Relaxed structures: Pnma GdScO3(001) on F-43m AlAs(110)

1 cell of GdScO3(001) on 2 of AlAs(110), with [100] along [001]; the film is strained by +1.3% and −1.3% in the plane and +0.1% along its normal. The learned potential PET-MAD placed the film on the substrate, for up to three pairs of terminations. DFT then relaxed up to 6 Å on each side of the interface, with the rest of the substrate held and the rest of the film rigid, and the same atoms of each slab alone.

The interface (18 Al, 18 As, 14 Gd, 42 O and 14 Sc atoms), relaxed in r2SCAN+rVV10:
106
Lattice="0 5.6672 0 -8.0146 0 0 0 0 50.4" pbc="T T F"
As -6.015 4.08 7.439
As -2.008 4.08 7.439
Al -4.011 5.238 8.118
Al -0.003 5.238 8.118
Al -6.01 2.849 9.561
Al -2.003 2.849 9.561
As -4.008 1.425 9.674
As -0.001 1.425 9.674
As -6.01 4.222 11.637
As -2.003 4.222 11.637
Al -8.013 5.653 11.677
Al -4.006 5.653 11.677
As -4.007 1.417 13.66
As 0 1.417 13.66
Al -6.011 2.834 13.66
Al -2.004 2.834 13.66
Al -4.007 0 15.663
Al 0 0 15.663
As -6.011 4.25 15.663
As -2.004 4.25 15.663
As -4.007 1.417 17.667
As 0 1.417 17.667
Al -6.011 2.834 17.667
Al -2.004 2.834 17.667
Al -4.013 0.022 19.69
As -6 4.256 19.656
As -2.027 4.256 19.655
Al -0.006 5.637 19.653
As -0.01 1.408 21.617
Al -6.052 2.822 21.635
Al -1.978 2.826 21.636
As -4.015 1.446 21.733
As -6.1 4.19 23.613
As -1.935 4.199 23.615
Al -4.023 5.488 23.574
Al -0.031 0.492 23.865
O -6.748 1.29 24.888
O -1.322 1.302 24.894
O -4.028 0.393 25.314
Gd -4.022 2.665 25.425
Gd -0.017 2.859 25.829
Sc -6.046 5.48 26.046
Sc -2.01 5.485 26.056
O -0.022 5.036 26.579
O -5.475 3.578 26.88
O -2.593 3.592 26.888
O -5.672 0.622 27.798
O -2.383 0.63 27.807
O -0.023 2.239 27.964
Sc -6.012 2.483 28.624
Sc -2.047 2.492 28.63
Gd -4.028 4.968 28.601
Gd -0.019 0.026 28.794
O -4.033 2.774 29.318
O -6.552 4.176 29.737
O -1.514 4.199 29.727
O -6.585 1.363 30.312
O -1.475 1.419 30.339
O -4.02 5.656 30.696
Gd -0.026 2.836 31.273
Sc -6.037 5.335 31.386
Sc -2.029 5.336 31.387
Gd -4.036 2.166 31.499
O -0.044 5.019 32.075
O -2.59 3.587 32.435
O -5.492 3.639 32.463
O -5.492 0.805 33.039
O -2.588 0.752 33.067
O -0.043 2.186 33.427
Gd -4.034 4.999 34.004
Sc -6.038 2.501 34.115
Sc -2.031 2.5 34.114
Gd -0.026 0.003 34.228
O -4.021 2.821 34.805
O -6.586 4.196 35.191
O -1.477 4.252 35.162
O -6.585 1.363 35.77
O -1.475 1.419 35.798
O -4.02 5.656 36.155
Gd -0.026 2.836 36.731
Sc -6.037 5.335 36.845
Sc -2.029 5.336 36.846
Gd -4.036 2.166 36.957
O -0.044 5.019 37.534
O -5.492 3.639 37.921
O -2.59 3.587 37.893
O -5.44 0.791 38.477
O -2.622 0.766 38.495
O -0.031 2.168 38.84
Gd -4.04 4.973 39.424
Sc -6.064 2.46 39.546
Sc -2.018 2.457 39.545
Gd -0.044 0.009 39.712
O -4.043 2.831 40.223
O -6.545 4.223 40.521
O -1.574 4.239 40.506
O -6.613 1.286 41.157
O -1.468 1.295 41.163
O -4.044 0.026 41.964
Gd -0.029 2.765 42.213
Sc -6.1 5.124 42.248
Gd -4.04 2.307 42.302
Sc -1.986 5.125 42.251
O -0.037 5.022 42.767
O -5.857 3.258 43.019
O -2.223 3.261 43.019

The strained slab of Pnma GdScO3(001) alone (14 Gd, 42 O and 14 Sc atoms), relaxed in r2SCAN+rVV10:
70
Lattice="0 5.6672 0 -8.0146 0 0 0 0 32" pbc="T T F"
O -6.217 1.704 7.039
O -1.844 1.705 7.041
O -4.029 5.601 7.357
Gd -4.031 2.223 7.845
Gd -0.023 2.692 7.78
Sc -5.987 5.524 7.841
Sc -2.072 5.526 7.846
O -0.022 5.005 8.14
O -5.509 3.698 8.922
O -2.557 3.701 8.921
O -5.588 0.756 9.574
O -2.47 0.76 9.58
O -0.025 2.201 9.891
Gd -4.028 4.989 10.395
Gd -0.019 0.009 10.645
Sc -6.018 2.529 10.557
Sc -2.045 2.535 10.561
O -4.034 2.791 11.22
O -6.601 4.203 11.626
O -1.471 4.227 11.612
O -6.588 1.352 12.198
O -1.477 1.408 12.226
O -4.022 5.645 12.582
Gd -0.029 2.825 13.159
Sc -6.04 5.324 13.272
Sc -2.032 5.325 13.273
Gd -4.038 2.155 13.385
O -0.046 5.008 13.961
O -5.495 3.628 14.349
O -2.592 3.576 14.321
O -5.495 0.795 14.925
O -2.591 0.741 14.953
O -0.046 2.175 15.313
Gd -4.036 4.988 15.889
Sc -6.041 2.49 16.002
Sc -2.034 2.489 16
Gd -0.028 5.659 16.114
O -4.023 2.81 16.691
O -1.479 4.241 17.048
O -6.588 4.185 17.077
O -6.588 1.352 17.657
O -1.477 1.408 17.684
O -4.022 5.645 18.041
Gd -0.029 2.825 18.617
Sc -6.04 5.324 18.731
Sc -2.032 5.325 18.732
Gd -4.038 2.155 18.843
O -0.046 5.008 19.42
O -5.495 3.628 19.807
O -2.592 3.576 19.779
O -5.443 0.781 20.363
O -2.624 0.755 20.381
O -0.034 2.158 20.726
Gd -4.042 4.963 21.31
Sc -6.067 2.449 21.433
Sc -2.021 2.446 21.431
Gd -0.046 5.666 21.598
O -4.045 2.82 22.109
O -6.547 4.213 22.407
O -1.576 4.228 22.392
O -6.616 1.275 23.043
O -1.471 1.284 23.049
O -4.047 0.015 23.85
Gd -0.032 2.754 24.099
Sc -6.103 5.113 24.134
Sc -1.989 5.114 24.137
Gd -4.043 2.296 24.188
O -0.04 5.011 24.653
O -5.86 3.247 24.905
O -2.226 3.251 24.905
